Relaxed structures: La2SSe2

Biaxial strain was applied to La2SSe2 in the (10-10) plane. Positive strain is tensile. Indices refer to the conventional cell of the ordered crystal (P-6m2). The atoms and the rest of the lattice relaxed, so that the only stress is the imposed one.

La2SSe2 (P-6m2), -2.4% biaxial strain in the (10-10) plane, relaxed in PBE (VASP):
{"group": "Amm2", "cell": {"a": 9.211, "b": 4.523, "c": 8.225}, "sites": [["La", "2a", 0, 0, 0.3416], ["La", "2b", 0.5, 0, 0.6597], ["S", "2b", 0.5, 0, 0.986], ["Se", "4c", 0.1759, 0, 0.673]]}

La2SSe2 (P-6m2), -1.2% biaxial strain in the (10-10) plane, relaxed in PBE (VASP):
{"group": "Amm2", "cell": {"a": 9.324, "b": 4.579, "c": 8.127}, "sites": [["La", "2a", 0, 0, 0.3367], ["La", "2b", 0.5, 0, 0.6645], ["S", "2b", 0.5, 0, 0.9941], ["Se", "4c", 0.176, 0, 0.669]]}

La2SSe2 (P-6m2), +1.2% biaxial strain in the (10-10) plane, relaxed in PBE (VASP):
{"group": "Amm2", "cell": {"a": 9.551, "b": 4.69, "c": 7.926}, "sites": [["La", "2a", 0, 0, 0.3294], ["La", "2b", 0.5, 0, 0.6696], ["S", "2b", 0.5, 0, 0.007], ["Se", "4c", 0.176, 0, 0.6637]]}

La2SSe2 (P-6m2), +2.4% biaxial strain in the (10-10) plane, relaxed in PBE (VASP):
{"group": "Amm2", "cell": {"a": 9.664, "b": 4.746, "c": 7.826}, "sites": [["La", "2a", 0, 0, 0.3276], ["La", "2b", 0.5, 0, 0.6695], ["S", "2b", 0.5, 0, 0.0111], ["Se", "4c", 0.1758, 0, 0.6626]]}

La2SSe2 (P-6m2), +2.4% biaxial strain in the (10-10) plane, other dimensions held, relaxed in PBE (VASP):
{"group": "Amm2", "cell": {"a": 9.664, "b": 4.746, "c": 8.027}, "sites": [["La", "2a", 0, 0, 0.3318], ["La", "2b", 0.5, 0, 0.6672], ["S", "2b", 0.5, 0, 0.0043], ["Se", "4c", 0.175, 0, 0.665]]}
